Relaxed structures from a DFT study of the reaction MoO2Cl2* → MoO2Cl* + Cl* on Si-terminated tetragonal MoSi2(112) precovered with 4.8 Cl per nm²

They can include metastable forms and reference structures, such as a clean host or a free molecule. Learned potentials proposed many of the starting structures, and made any amorphous part.

A slab (Cl6Mo24Si60), relaxed in rev-vdW-DF2 with the first 48 atoms held:
90
Lattice="12.8556 0 0 -3.222 9.6417 0 0 0 25" pbc="T T F"
Si 3.178 3.18 6
Si 9.606 3.18 6
Si -0.039 6.394 6
Si 6.389 6.394 6
Si 3.172 9.608 6
Si 9.6 9.608 6
Si 5.609 2.397 6.673
Si 12.036 2.397 6.673
Si 2.392 5.611 6.673
Si 8.82 5.611 6.673
Si -0.825 8.825 6.673
Si 5.603 8.825 6.673
Mo 1.581 1.583 7.321
Mo 8.009 1.583 7.321
Mo 4.793 4.797 7.321
Mo 11.22 4.797 7.321
Mo 1.576 8.011 7.321
Mo 8.004 8.011 7.321
Si 3.982 0.769 7.968
Si 10.41 0.769 7.968
Si 0.765 3.983 7.968
Si 7.193 3.983 7.968
Si 3.977 7.197 7.968
Si 10.404 7.197 7.968
Si 3.196 3.199 8.641
Si 9.624 3.199 8.641
Si -0.02 6.413 8.641
Si 6.407 6.413 8.641
Si 3.191 9.627 8.641
Si 9.619 9.627 8.641
Mo 5.597 2.385 9.289
Mo 12.024 2.385 9.289
Mo 2.38 5.599 9.289
Mo 8.808 5.599 9.289
Mo -0.836 8.813 9.289
Mo 5.591 8.813 9.289
Si 1.57 1.571 9.937
Si 7.997 1.571 9.937
Si 4.781 4.785 9.937
Si 11.209 4.785 9.937
Si 1.564 7.999 9.937
Si 7.992 7.999 9.937
Si 4 0.787 10.609
Si 10.428 0.787 10.609
Si 0.784 4.001 10.609
Si 7.212 4.001 10.609
Si 3.995 7.215 10.609
Si 10.423 7.215 10.609
Mo 6.395 6.401 11.241
Mo 3.188 9.612 11.249
Mo 9.628 9.618 11.245
Mo 3.187 3.193 11.255
Mo 9.615 3.192 11.27
Mo -0.026 6.41 11.258
Si -0.809 2.417 11.848
Si 5.553 2.42 11.829
Si 2.406 5.622 11.848
Si -0.823 8.814 11.868
Si 5.579 8.831 11.877
Si 8.832 5.594 11.986
Si 8.111 1.545 12.657
Si 1.588 1.576 12.742
Si 11.24 4.813 12.735
Si 1.6 8.033 12.689
Si 8.015 7.986 12.703
Si 4.784 4.772 12.75
Mo 3.99 0.779 13.148
Mo 10.47 0.777 13.12
Mo 0.805 4.004 13.137
Mo 7.202 4 13.143
Mo 4.019 7.235 13.169
Mo -2.39 7.255 13.178
Si 9.764 3.101 13.844
Si 6.407 6.341 13.803
Si -0.001 6.395 13.834
Si 9.611 9.585 13.799
Si 3.204 3.106 13.885
Si 6.107 1.956 14.109
Si 2.512 5.553 14.296
Si 2.966 9.238 14.383
Si -0.578 2.278 14.455
Si 5.939 8.652 14.466
Si -0.759 8.87 14.472
Si 8.407 4.665 15.124
Cl 9.632 6.426 15.473
Cl 2.566 8.997 16.44
Cl -0.608 2.338 16.546
Cl 6.11 8.682 16.55
Cl -0.964 8.882 16.554
Cl 8.136 4.081 17.081
